Relaxed structures: C2/m TiO(20-1) on P4mm PbTiO3(100)

3 cells of TiO(20-1) on 5 of PbTiO3(100), with [1-32] along [02-1]; the film is strained by +4.3% and −0.7% in the plane and −0.8% along its normal. The learned potential PET-MAD placed the film on the substrate, for up to three pairs of terminations. DFT then relaxed up to 6 Å on each side of the interface, with the rest of the substrate held and the rest of the film rigid, and the same atoms of each slab alone.

The interface (120 O, 25 Pb and 70 Ti atoms), relaxed in r2SCAN+rVV10:
215
Lattice="-7.7907 4.1329 0 -3.8953 -8.2659 0 0 0 43.2" pbc="T T F"
O -5.845 -5.685 6.696
Pb -7.781 -4.306 6.708
Pb -3.886 -4.306 6.708
O -9.741 -1.552 6.696
O -5.845 -1.552 6.696
O -1.95 -1.552 6.696
Pb -7.781 -0.173 6.708
Pb -3.886 -0.173 6.708
O -5.845 2.581 6.696
Pb -7.781 3.959 6.708
Ti -5.839 -6.052 8.544
Ti -9.735 -1.919 8.544
Ti -5.839 -1.919 8.544
Ti -1.944 -1.919 8.544
Ti -5.839 2.214 8.544
O -7.793 -5.687 8.576
O -3.898 -5.687 8.576
O -9.745 -3.694 8.557
O -5.849 -3.694 8.557
O -1.954 -3.694 8.557
O -7.793 -1.554 8.576
O -3.898 -1.554 8.576
O -5.849 0.439 8.557
O -1.954 0.439 8.557
O -7.793 2.578 8.576
O -5.847 -5.707 10.548
O -9.742 -1.575 10.548
O -5.847 -1.575 10.548
O -1.951 -1.575 10.548
O -5.847 2.558 10.548
Pb -7.783 -4.147 10.572
Pb -3.887 -4.147 10.572
Pb -7.783 -0.014 10.572
Pb -3.887 -0.015 10.572
Pb -7.783 4.118 10.572
Ti -5.843 -6.035 12.482
O -7.791 -5.723 12.482
O -3.895 -5.723 12.482
O -9.738 -3.69 12.482
O -5.843 -3.69 12.482
O -1.948 -3.69 12.482
Ti -9.738 -1.902 12.482
Ti -5.843 -1.902 12.482
Ti -1.948 -1.902 12.482
O -7.791 -1.59 12.482
O -3.895 -1.59 12.482
O -5.843 0.443 12.482
O -1.948 0.443 12.482
Ti -5.843 2.231 12.482
O -7.791 2.542 12.482
Pb -3.895 -8.25 14.43
O -5.843 -5.723 14.43
Pb -7.791 -4.117 14.43
Pb -3.895 -4.117 14.43
O -9.738 -1.59 14.43
O -5.843 -1.59 14.43
O -1.948 -1.59 14.43
Pb -7.791 0.016 14.43
Pb -3.895 0.016 14.43
O -5.843 2.542 14.43
Ti -5.843 -6.035 16.378
O -7.791 -5.723 16.378
O -3.895 -5.723 16.378
O -9.738 -3.69 16.378
O -5.843 -3.69 16.378
O -1.948 -3.69 16.378
Ti -9.738 -1.902 16.378
Ti -5.843 -1.902 16.378
Ti -1.948 -1.902 16.378
O -7.791 -1.59 16.378
O -3.895 -1.59 16.378
O -5.843 0.443 16.378
O -1.948 0.443 16.378
Ti -5.843 2.231 16.378
O -7.791 2.542 16.378
Pb -3.895 -8.25 18.325
O -5.843 -5.723 18.325
Pb -7.791 -4.117 18.325
Pb -3.895 -4.117 18.325
O -9.738 -1.59 18.325
O -5.843 -1.59 18.325
O -1.948 -1.59 18.325
Pb -7.791 0.016 18.325
Pb -3.895 0.016 18.325
O -5.843 2.542 18.325
O -1.901 0.474 20.248
Ti -5.78 -5.981 20.268
O -7.765 -5.734 20.303
O -3.857 -5.73 20.298
O -9.709 -3.719 20.317
Ti -9.728 -1.923 20.257
Ti -5.862 -1.925 20.294
Ti -1.997 -1.862 20.266
O -7.801 -1.581 20.251
O -3.936 -1.564 20.257
O -5.86 0.454 20.274
Ti -5.836 2.245 20.258
O -5.89 -3.731 20.354
O -1.966 -3.651 20.371
O -7.789 2.572 20.361
Pb -3.998 -8.129 21.965
Pb -4.087 0.091 22.113
Pb -7.628 -4.254 22.159
O -9.657 -1.656 22.248
O -5.896 -1.589 22.212
O -2.111 -1.376 22.171
Pb -7.855 -0.038 22.19
O -5.757 -5.797 22.312
O -5.699 2.388 22.272
Pb -3.596 -4.014 22.47
O -7.899 2.794 23.856
Ti -9.685 -2.568 24.021
Ti -6.239 2.091 24.049
Ti -2.077 -1.369 24.13
Ti -5.585 -5.722 24.255
O -5.558 -3.793 24.283
O -7.886 -2.196 24.318
Ti -5.917 -1.827 24.29
O -4.02 -1.32 24.323
O -6.386 0.2 24.305
O -3.478 -5.699 24.355
O -1.844 -3.16 24.436
O -7.437 -6.087 24.644
O -1.531 0.518 24.726
O -9.781 -4.33 24.751
Ti -7.916 3.784 25.91
Ti -2.912 -5.223 26.238
Ti -2.778 1.192 26.215
O -7.177 2.015 26.187
Ti -8.067 -2.425 26.316
Ti -6.588 0.045 26.318
O -4.991 -5.795 26.367
Ti -8.952 -5.271 26.374
O -7.37 -4.275 26.442
Ti -5.476 -3.779 26.368
O -3.508 -3.29 26.432
Ti -1.504 -2.759 26.352
Ti -4.066 -1.339 26.373
O -8.653 -0.514 26.468
O -4.697 0.724 26.473
O -4.121 -7.989 28.138
Ti -9.994 -3.399 28.152
Ti -2.019 -0.682 28.196
O -2.841 -5.442 28.298
O -9.27 -5.349 28.331
Ti -6.034 -1.973 28.258
O -2.765 1.373 28.268
O -5.459 -3.92 28.391
O -1.483 -2.607 28.371
O -8.097 -2.409 28.386
O -4.11 -1.094 28.408
O -6.676 0.056 28.369
Ti -4.881 -5.853 28.451
Ti -8.729 -0.406 28.555
Ti -4.791 0.955 28.551
O -9.967 -3.248 30.27
O -6.065 -1.874 30.348
O -2.153 -0.492 30.3
Ti -4.138 -8.004 30.4
Ti -6.709 -6.664 30.358
Ti -9.318 -5.344 30.352
Ti -2.868 -5.309 30.363
O -7.4 -4.591 30.438
Ti -5.431 -3.968 30.38
O -3.501 -3.214 30.44
Ti -1.531 -2.573 30.383
Ti -8.042 -2.512 30.43
Ti -4.129 -1.136 30.435
Ti -6.729 0.215 30.392
O -7.391 2.308 30.433
Ti -4.754 -6.041 32.266
Ti -8.65 -0.531 32.266
Ti -4.754 0.847 32.266
O -4.133 -8.03 32.397
O -6.749 -6.579 32.401
O -9.322 -5.357 32.413
O -2.854 -5.202 32.401
O -5.427 -3.979 32.413
O -1.532 -2.602 32.413
O -8.028 -2.52 32.397
O -4.133 -1.142 32.397
O -6.749 0.309 32.401
Ti -7.425 -4.514 32.54
Ti -3.53 -3.136 32.54
Ti -7.425 2.374 32.54
Ti -4.138 -8.057 34.436
O -4.769 -5.985 34.369
Ti -8.033 -2.547 34.436
Ti -4.138 -1.169 34.436
O -8.664 -0.474 34.369
O -4.769 0.903 34.369
Ti -6.74 -6.607 34.473
Ti -9.321 -5.321 34.474
Ti -2.845 -5.23 34.473
Ti -5.426 -3.944 34.474
O -9.993 -3.213 34.464
Ti -1.53 -2.566 34.474
O -6.098 -1.836 34.464
O -2.203 -0.458 34.464
Ti -6.74 0.281 34.473
Ti -7.331 -4.738 36.369
Ti -3.436 -3.361 36.369
Ti -10.045 -2.994 36.421
Ti -6.15 -1.616 36.421
Ti -2.255 -0.239 36.421
Ti -7.331 2.15 36.369
O -6.73 -6.664 36.513
O -2.835 -5.286 36.513
O -9.379 -5.076 36.503
O -5.484 -3.698 36.503
O -8.006 -2.645 36.513
O -1.588 -2.321 36.503
O -4.111 -1.268 36.513
O -0.215 0.11 36.513
O -6.73 0.225 36.513

The strained slab of C2/m TiO(20-1) alone (45 O and 45 Ti atoms), relaxed in r2SCAN+rVV10:
90
Lattice="-7.7907 4.1329 0 -3.8953 -8.2659 0 0 0 24" pbc="T T F"
O -4.697 -6.19 6.827
O -7.322 -4.709 6.774
O -3.427 -3.332 6.774
O -8.592 -0.679 6.827
O -4.697 0.699 6.828
O -7.322 2.179 6.774
Ti -2.78 -5.419 7.133
Ti -7.943 -2.742 7.118
Ti -4.048 -1.365 7.118
Ti -0.153 0.013 7.118
Ti -6.676 0.092 7.133
Ti -2.78 1.47 7.133
Ti -5.341 -4.095 7.201
Ti -1.446 -2.717 7.201
Ti -5.342 2.794 7.2
Ti -9.864 -3.439 8.914
Ti -5.968 -2.061 8.914
Ti -2.073 -0.683 8.914
Ti -4.747 -6.015 9.014
Ti -8.643 -0.504 9.014
Ti -4.747 0.873 9.014
O -4.085 -8.07 9.109
O -2.748 -5.483 9.095
O -5.373 -4.039 9.106
O -1.478 -2.661 9.106
O -7.98 -2.559 9.108
O -4.085 -1.181 9.108
O -6.644 0.028 9.095
O -2.748 1.405 9.095
O -5.374 2.849 9.106
O -9.905 -3.321 11.044
O -6.01 -1.943 11.044
O -2.114 -0.565 11.044
Ti -6.673 -6.751 11.112
Ti -2.778 -5.374 11.112
Ti -5.365 -4.049 11.104
Ti -1.47 -2.671 11.104
Ti -6.673 0.137 11.112
Ti -5.365 2.839 11.104
Ti -4.077 -8.099 11.154
O -7.335 -4.678 11.163
O -3.439 -3.3 11.163
Ti -7.972 -2.588 11.154
Ti -4.077 -1.211 11.154
O -7.335 2.21 11.163
Ti -4.692 -6.132 12.999
Ti -8.587 -0.622 12.999
Ti -4.692 0.756 12.999
O -4.071 -8.121 13.13
O -6.687 -6.67 13.134
O -2.791 -5.293 13.134
O -5.365 -4.07 13.146
O -1.469 -2.693 13.146
O -7.966 -2.611 13.13
O -4.071 -1.233 13.13
O -6.687 0.218 13.134
O -5.365 2.818 13.146
Ti -7.362 -4.605 13.272
Ti -3.467 -3.227 13.272
Ti -7.362 2.283 13.272
O -4.706 -6.076 15.102
O -8.601 -0.565 15.102
O -4.706 0.812 15.102
Ti -4.075 -8.148 15.169
Ti -6.678 -6.699 15.206
Ti -9.258 -5.412 15.207
Ti -2.782 -5.321 15.206
Ti -5.363 -4.035 15.207
O -9.931 -3.304 15.197
Ti -1.468 -2.657 15.207
Ti -7.971 -2.638 15.169
O -6.035 -1.927 15.197
Ti -4.075 -1.26 15.169
O -2.14 -0.549 15.197
Ti -6.678 0.19 15.206
Ti -7.269 -4.83 17.102
Ti -3.373 -3.452 17.102
Ti -7.269 2.059 17.102
O -6.668 -6.755 17.246
O -2.772 -5.377 17.246
O -9.316 -5.167 17.236
O -5.421 -3.789 17.236
Ti -9.983 -3.085 17.154
O -7.943 -2.736 17.245
O -1.526 -2.412 17.236
Ti -6.087 -1.708 17.154
O -4.048 -1.359 17.245
Ti -2.192 -0.33 17.154
O -0.153 0.019 17.245
O -6.668 0.133 17.246

The interface (120 O, 25 Pb and 70 Ti atoms), relaxed in r2SCAN+rVV10:
215
Lattice="-7.7907 4.1329 0 -3.8953 -8.2659 0 0 0 43.2" pbc="T T F"
O -5.845 -5.685 6.568
Pb -7.781 -4.306 6.58
Pb -3.886 -4.306 6.58
O -9.741 -1.552 6.568
O -5.845 -1.552 6.568
O -1.95 -1.552 6.568
Pb -7.781 -0.173 6.58
Pb -3.886 -0.173 6.58
O -5.845 2.581 6.568
Pb -7.781 3.959 6.58
Ti -5.839 -6.052 8.416
O -7.793 -5.687 8.448
O -3.898 -5.687 8.448
O -9.745 -3.694 8.429
O -5.849 -3.694 8.429
O -1.954 -3.694 8.429
Ti -9.735 -1.919 8.416
Ti -5.839 -1.919 8.416
Ti -1.944 -1.919 8.416
O -7.793 -1.554 8.448
O -3.898 -1.554 8.448
O -5.849 0.439 8.429
O -1.954 0.439 8.429
Ti -5.839 2.214 8.416
O -7.793 2.578 8.448
O -5.847 -5.707 10.42
Pb -7.783 -4.147 10.444
Pb -3.887 -4.147 10.444
O -9.742 -1.575 10.42
O -5.847 -1.575 10.42
O -1.951 -1.575 10.42
Pb -7.783 -0.014 10.444
Pb -3.887 -0.015 10.444
O -5.847 2.558 10.42
Pb -7.783 4.118 10.444
Ti -5.843 -6.035 12.354
O -7.791 -5.723 12.354
O -3.895 -5.723 12.354
O -9.738 -3.69 12.354
O -5.843 -3.69 12.354
O -1.948 -3.69 12.354
Ti -9.738 -1.902 12.354
Ti -5.843 -1.902 12.354
Ti -1.948 -1.902 12.354
O -7.791 -1.59 12.354
O -3.895 -1.59 12.354
O -5.843 0.443 12.354
O -1.948 0.443 12.354
Ti -5.843 2.231 12.354
O -7.791 2.542 12.354
Pb -3.895 -8.25 14.302
O -5.843 -5.723 14.302
Pb -7.791 -4.117 14.302
Pb -3.895 -4.117 14.302
O -9.738 -1.59 14.302
O -5.843 -1.59 14.302
O -1.948 -1.59 14.302
Pb -7.791 0.016 14.302
Pb -3.895 0.016 14.302
O -5.843 2.542 14.302
Ti -5.843 -6.035 16.249
O -7.791 -5.723 16.249
O -3.895 -5.723 16.249
O -9.738 -3.69 16.249
O -5.843 -3.69 16.249
O -1.948 -3.69 16.249
Ti -9.738 -1.902 16.249
Ti -5.843 -1.902 16.249
Ti -1.948 -1.902 16.249
O -7.791 -1.59 16.249
O -3.895 -1.59 16.249
O -5.843 0.443 16.249
O -1.948 0.443 16.249
Ti -5.843 2.231 16.249
O -7.791 2.542 16.249
Pb -3.895 -8.25 18.197
O -5.843 -5.723 18.197
Pb -7.791 -4.117 18.197
Pb -3.895 -4.117 18.197
O -9.738 -1.59 18.197
O -5.843 -1.59 18.197
O -1.948 -1.59 18.197
Pb -7.791 0.016 18.197
Pb -3.895 0.016 18.197
O -5.843 2.542 18.197
O -7.811 -5.739 20.137
O -5.832 -3.717 20.081
O -1.897 -3.677 20.146
Ti -9.752 -1.879 20.099
Ti -5.83 -1.926 20.146
Ti -1.899 -1.893 20.139
O -7.772 2.545 20.095
Ti -5.89 -5.962 20.164
O -3.899 -5.68 20.18
O -9.757 -3.651 20.183
O -7.797 -1.604 20.159
O -3.867 -1.599 20.179
O -5.839 0.414 20.166
O -1.978 0.498 20.238
Ti -5.815 2.222 20.166
Pb -7.716 0.096 21.899
Pb -4.04 -4.015 22.003
Pb -3.693 0.05 22.038
O -5.911 -5.587 22.135
Pb -11.611 -3.983 22.086
O -5.843 -1.865 22.079
O -1.806 -1.567 22.089
O -9.79 -1.435 22.114
O -5.927 2.37 22.113
Pb -7.793 -3.946 22.336
Ti -9.722 -1.388 23.92
O -7.939 -1.987 24.029
Ti -5.673 -1.87 24.03
O -5.987 0.019 23.977
O -1.842 0.536 23.956
Ti -5.924 1.805 23.984
O -8.008 -5.966 24.135
Ti -5.959 -5.94 24.128
O -3.687 -1.75 24.088
Ti -1.727 -1.669 24.051
O -9.182 0.551 24.126
O -7.58 2.881 24.098
O -3.966 -5.273 24.197
O -6.248 -3.753 24.207
O -10.182 -3.264 24.16
Ti -10.773 -4.207 25.568
Ti -7.282 -2.812 25.788
O -6.397 1.879 26.04
Ti -4.346 -4.94 26.148
O -5.361 -2.331 26.141
Ti -3.558 -1.525 26.088
O -1.525 -1.441 26.096
O -6.275 -5.459 26.176
O -8.906 -4.092 26.221
O -3.923 0.271 26.211
Ti -8.618 0.757 26.193
Ti -4.329 2.179 26.218
O -3.807 -6.811 26.323
O -2.773 -3.792 26.294
O -7.961 -1.114 26.309
O -7.151 -3.238 27.978
O -7.129 3.624 27.982
O -3.33 -1.824 28.12
Ti -1.302 -1.235 28.129
Ti -6.492 1.639 28.105
Ti -6.429 -5.299 28.176
Ti -5.277 -2.511 28.236
Ti -7.845 -1.044 28.233
Ti -3.919 0.296 28.229
Ti -3.877 -6.693 28.254
Ti -9.063 -3.974 28.251
Ti -2.679 -3.947 28.258
O -9.731 -1.877 28.346
O -5.877 -0.415 28.284
O -1.92 0.855 28.307
Ti -4.596 2.368 30.046
Ti -4.624 -4.503 30.093
Ti -8.496 1.031 30.075
O -6.474 -5.439 30.233
O -9.077 -3.931 30.244
O -5.231 -2.555 30.236
O -1.298 -1.173 30.199
O -6.476 1.473 30.211
O -3.914 -6.607 30.281
O -2.592 -4.037 30.279
O -7.822 -1.06 30.271
O -3.923 0.307 30.27
Ti -9.691 -1.979 30.438
Ti -5.804 -0.589 30.399
Ti -1.892 0.747 30.405
O -4.552 -4.639 32.192
O -8.447 0.871 32.192
O -4.552 2.249 32.192
Ti -3.889 -6.73 32.279
Ti -6.481 -5.378 32.297
Ti -2.585 -4 32.297
Ti -9.081 -3.934 32.254
O -7.116 -3.298 32.337
Ti -5.186 -2.556 32.254
O -3.22 -1.92 32.337
Ti -7.785 -1.22 32.279
Ti -1.29 -1.179 32.254
Ti -3.889 0.158 32.279
Ti -6.481 1.51 32.297
O -7.116 3.59 32.337
O -3.877 -6.771 34.303
O -6.499 -5.335 34.296
O -2.603 -3.957 34.296
O -9.096 -3.9 34.313
O -5.201 -2.522 34.313
O -7.773 -1.261 34.303
O -1.305 -1.145 34.313
O -3.877 0.117 34.303
O -6.499 1.554 34.296
Ti -9.755 -1.838 34.37
Ti -5.86 -0.46 34.37
Ti -1.965 0.918 34.37
Ti -7.108 -3.335 34.459
Ti -3.213 -1.957 34.459
Ti -7.108 3.553 34.459
Ti -6.479 -5.36 36.202
Ti -2.584 -3.982 36.202
Ti -6.479 1.528 36.202
Ti -3.927 -6.653 36.276
Ti -9.084 -4.031 36.318
Ti -5.188 -2.654 36.318
Ti -1.293 -1.276 36.318
Ti -7.822 -1.142 36.276
Ti -3.927 0.236 36.276
O -4.557 -4.614 36.629
O -9.729 -1.933 36.587
O -5.834 -0.556 36.587
O -1.939 0.822 36.587
O -8.452 0.897 36.629
O -4.557 2.274 36.629

The strained slab of C2/m TiO(20-1) alone (45 O and 45 Ti atoms), relaxed in r2SCAN+rVV10:
90
Lattice="-7.7907 4.1329 0 -3.8953 -8.2659 0 0 0 24" pbc="T T F"
O -3.924 -6.59 6.757
O -6.573 -4.974 6.787
O -9.089 -3.983 6.757
O -2.678 -3.596 6.787
O -5.194 -2.605 6.757
O -1.298 -1.228 6.757
O -7.819 -1.08 6.757
O -3.926 0.297 6.757
O -6.573 1.914 6.786
Ti -4.51 -4.685 6.949
Ti -11.139 -4.311 6.855
Ti -7.244 -2.933 6.855
Ti -3.348 -1.555 6.855
Ti -8.404 0.825 6.95
Ti -4.51 2.203 6.95
Ti -3.929 -6.517 8.786
Ti -6.508 -5.253 8.82
Ti -2.613 -3.876 8.82
Ti -9.118 -3.843 8.805
O -7.184 -3.121 8.829
Ti -5.223 -2.466 8.804
O -3.288 -1.743 8.829
Ti -1.328 -1.088 8.804
Ti -7.824 -1.007 8.786
Ti -3.929 0.371 8.786
Ti -6.509 1.635 8.82
O -7.184 3.767 8.829
O -9.743 -1.787 8.934
O -5.848 -0.41 8.934
O -1.952 0.968 8.935
Ti -8.507 -5.814 10.703
Ti -4.612 -4.436 10.703
Ti -8.507 1.074 10.703
O -3.934 -6.485 10.874
O -6.48 -5.364 10.867
O -2.585 -3.987 10.867
O -9.101 -3.864 10.863
O -5.206 -2.486 10.863
O -1.311 -1.109 10.863
O -7.829 -0.975 10.874
O -3.934 0.403 10.874
O -6.48 1.524 10.867
Ti -9.691 -1.927 11.046
Ti -5.796 -0.549 11.046
Ti -1.901 0.829 11.046
O -4.561 -4.56 12.813
O -8.456 0.951 12.813
O -4.561 2.329 12.813
Ti -3.898 -6.651 12.9
Ti -6.489 -5.299 12.918
Ti -9.089 -3.854 12.874
Ti -2.594 -3.921 12.918
Ti -5.194 -2.477 12.874
Ti -7.793 -1.14 12.9
Ti -1.299 -1.099 12.874
Ti -3.898 0.237 12.9
Ti -6.489 1.59 12.918
O -7.124 -3.219 12.958
O -3.229 -1.841 12.958
O -7.124 3.67 12.958
O -3.886 -6.692 14.924
O -6.507 -5.255 14.917
O -2.612 -3.877 14.917
O -9.104 -3.82 14.934
O -5.209 -2.443 14.934
O -7.781 -1.181 14.924
O -1.314 -1.065 14.934
O -3.886 0.197 14.924
O -6.507 1.633 14.917
Ti -9.764 -1.758 14.991
Ti -5.868 -0.38 14.991
Ti -1.973 0.997 14.991
Ti -7.117 -3.255 15.08
Ti -3.221 -1.878 15.08
Ti -7.117 3.633 15.08
Ti -6.488 -5.28 16.823
Ti -2.592 -3.903 16.823
Ti -6.488 1.608 16.823
Ti -3.935 -6.573 16.897
Ti -9.092 -3.952 16.939
Ti -5.197 -2.574 16.939
Ti -1.301 -1.196 16.939
Ti -7.831 -1.063 16.897
Ti -3.935 0.315 16.897
O -4.566 -4.534 17.25
O -9.738 -1.854 17.208
O -5.843 -0.476 17.208
O -1.947 0.902 17.208
O -8.461 0.976 17.25
O -4.566 2.354 17.25

The interface (120 O, 25 Pb and 70 Ti atoms), relaxed in r2SCAN+rVV10:
215
Lattice="-7.7907 4.1329 0 -3.8953 -8.2659 0 0 0 44.8" pbc="T T F"
O -7.788 -5.756 7.298
O -3.892 -5.756 7.298
O -7.788 -1.623 7.298
O -3.892 -1.623 7.298
O -7.788 2.51 7.298
O -9.738 -3.665 7.408
O -5.842 -3.665 7.408
O -1.947 -3.665 7.408
O -5.842 0.468 7.408
O -1.947 0.468 7.408
Ti -5.845 -6.03 7.487
Ti -9.741 -1.897 7.487
Ti -5.845 -1.897 7.487
Ti -1.95 -1.897 7.487
Ti -5.845 2.236 7.487
Pb -3.896 -8.19 9.151
Pb -7.791 -4.057 9.151
Pb -3.896 -4.057 9.151
Pb -7.791 0.076 9.151
Pb -3.896 0.076 9.151
O -5.843 -5.753 9.296
O -9.738 -1.62 9.296
O -5.843 -1.62 9.296
O -1.948 -1.62 9.296
O -5.843 2.512 9.296
Ti -5.849 -6.039 11.282
O -7.79 -5.717 11.259
O -3.894 -5.717 11.259
O -9.74 -3.671 11.262
O -5.845 -3.671 11.262
O -1.949 -3.671 11.262
Ti -9.745 -1.906 11.282
Ti -5.849 -1.906 11.282
Ti -1.954 -1.906 11.282
O -7.79 -1.584 11.259
O -3.894 -1.584 11.259
O -5.844 0.461 11.262
O -1.949 0.462 11.262
Ti -5.849 2.227 11.282
O -7.79 2.549 11.259
Pb -3.895 -8.25 13.195
O -5.843 -5.723 13.195
Pb -7.791 -4.117 13.195
Pb -3.895 -4.117 13.195
O -9.738 -1.59 13.195
O -5.843 -1.59 13.195
O -1.948 -1.59 13.195
Pb -7.791 0.016 13.195
Pb -3.895 0.016 13.195
O -5.843 2.542 13.195
Ti -5.843 -6.035 15.143
O -7.791 -5.723 15.143
O -3.895 -5.723 15.143
O -9.738 -3.69 15.143
O -5.843 -3.69 15.143
O -1.948 -3.69 15.143
Ti -9.738 -1.902 15.143
Ti -5.843 -1.902 15.143
Ti -1.948 -1.902 15.143
O -7.791 -1.59 15.143
O -3.895 -1.59 15.143
O -5.843 0.443 15.143
O -1.948 0.443 15.143
Ti -5.843 2.231 15.143
O -7.791 2.542 15.143
Pb -3.895 -8.25 17.091
O -5.843 -5.723 17.091
Pb -7.791 -4.117 17.091
Pb -3.895 -4.117 17.091
O -9.738 -1.59 17.091
O -5.843 -1.59 17.091
O -1.948 -1.59 17.091
Pb -7.791 0.016 17.091
Pb -3.895 0.016 17.091
O -5.843 2.542 17.091
Ti -5.843 -6.035 19.038
O -7.791 -5.723 19.038
O -3.895 -5.723 19.038
O -9.738 -3.69 19.038
O -5.843 -3.69 19.038
O -1.948 -3.69 19.038
Ti -9.738 -1.902 19.038
Ti -5.843 -1.902 19.038
Ti -1.948 -1.902 19.038
O -7.791 -1.59 19.038
O -3.895 -1.59 19.038
O -5.843 0.443 19.038
O -1.948 0.443 19.038
Ti -5.843 2.231 19.038
O -7.791 2.542 19.038
Pb -11.646 -4.11 20.904
Pb -7.723 -4.13 20.943
Pb -3.926 -4.13 20.909
Pb -7.808 0.019 20.872
Pb -3.907 0.023 20.899
O -5.835 -5.712 20.992
O -9.764 -1.603 20.998
O -5.855 -1.562 21.007
O -1.922 -1.599 20.988
O -5.841 2.592 20.995
O -7.741 -5.656 22.894
O -2.046 -3.682 22.919
Ti -9.768 -1.867 22.937
Ti -1.926 -1.8 22.919
O -1.925 0.355 22.934
O -5.782 0.512 22.904
Ti -5.756 2.307 22.948
Ti -5.824 -6.11 23.003
O -3.936 -5.701 22.961
O -9.79 -3.666 23.035
Ti -5.863 -1.767 22.969
O -3.902 -1.594 22.974
O -7.83 -1.521 22.951
O -7.759 2.513 23.033
O -5.847 -3.58 23.058
Pb -3.796 -3.874 24.531
Pb -7.87 0.221 24.526
Pb -7.63 -4.059 24.832
Pb -3.839 0.048 24.759
O -5.987 -5.996 24.909
Pb -11.434 -4.154 24.866
O -1.97 -1.839 24.915
O -9.846 -1.501 24.918
O -5.925 -1.202 24.917
O -5.634 2.636 24.921
Ti -1.49 -2.214 26.847
Ti -6.028 -6.659 26.907
O -4.176 -6.05 26.931
Ti -9.999 -1.704 26.867
Ti -6.246 -0.688 26.938
O -9.661 -3.592 26.952
O -1.919 -0.345 27.049
O -7.354 2.039 27.027
O -7.162 -5.063 27.103
O -2.882 -3.626 27.096
O -8.18 -0.903 27.086
O -4.791 0.735 27.086
Ti -5.421 2.691 27.077
O -5.595 -2.393 27.162
Ti -4.927 -4.143 27.421
Ti -4.424 -6.226 29.047
Ti -9.659 -3.615 29.02
O -10.185 -1.484 28.963
Ti -1.899 -0.68 29.044
O -6.457 -0.055 28.963
O -2.594 1.354 28.983
Ti -7.185 1.967 29.046
Ti -7.06 -4.908 29.087
Ti -2.99 -3.405 29.088
Ti -5.742 -2.164 29.13
Ti -4.528 0.687 29.101
O -11.639 -4.156 29.154
O -7.71 -2.889 29.173
O -3.82 -1.364 29.187
Ti -8.3 -0.841 29.158
Ti -5.042 -4.283 30.923
Ti -5.09 2.606 30.942
Ti -8.955 1.25 30.972
O -4.448 -6.221 31.099
O -7.079 -4.757 31.127
O -9.639 -3.605 31.112
O -3.174 -3.356 31.123
O -1.86 -0.8 31.129
O -8.349 -0.726 31.136
O -4.499 0.656 31.117
O -7.102 2.154 31.107
O -5.734 -2.221 31.158
Ti -3.878 -8.16 31.279
Ti -7.767 -2.697 31.29
Ti -3.868 -1.273 31.296
Ti -4.481 -6.23 33.128
O -9.01 -5.524 33.066
O -5.115 -4.147 33.066
Ti -8.377 -0.719 33.128
Ti -4.481 0.658 33.128
O -9.01 1.364 33.066
O -6.447 -6.866 33.211
Ti -7.082 -4.786 33.172
Ti -9.673 -3.433 33.153
Ti -3.186 -3.408 33.172
Ti -5.778 -2.056 33.153
O -10.342 -1.355 33.211
Ti -1.882 -0.678 33.153
O -6.447 0.023 33.211
Ti -7.082 2.103 33.172
O -4.466 -6.264 35.187
O -7.064 -4.829 35.17
O -3.169 -3.451 35.17
O -9.685 -3.393 35.177
Ti -7.702 -2.816 35.244
O -5.79 -2.015 35.177
Ti -3.807 -1.438 35.244
O -8.362 -0.753 35.187
O -1.895 -0.637 35.177
O -4.466 0.624 35.187
O -7.064 2.059 35.17
Ti -7.702 4.073 35.244
Ti -6.454 -6.829 35.333
Ti -10.35 -1.318 35.333
Ti -6.454 0.059 35.333
Ti -7.083 -4.804 37.076
Ti -3.188 -3.426 37.076
Ti -7.083 2.084 37.076
Ti -4.479 -6.132 37.192
Ti -9.636 -3.511 37.15
Ti -5.74 -2.133 37.15
Ti -1.845 -0.756 37.15
Ti -8.374 -0.622 37.192
Ti -4.479 0.756 37.192
O -9.005 -5.55 37.503
O -5.11 -4.172 37.503
O -11.624 -4.098 37.461
O -7.728 -2.72 37.461
O -3.833 -1.342 37.461
O -9.005 1.338 37.503
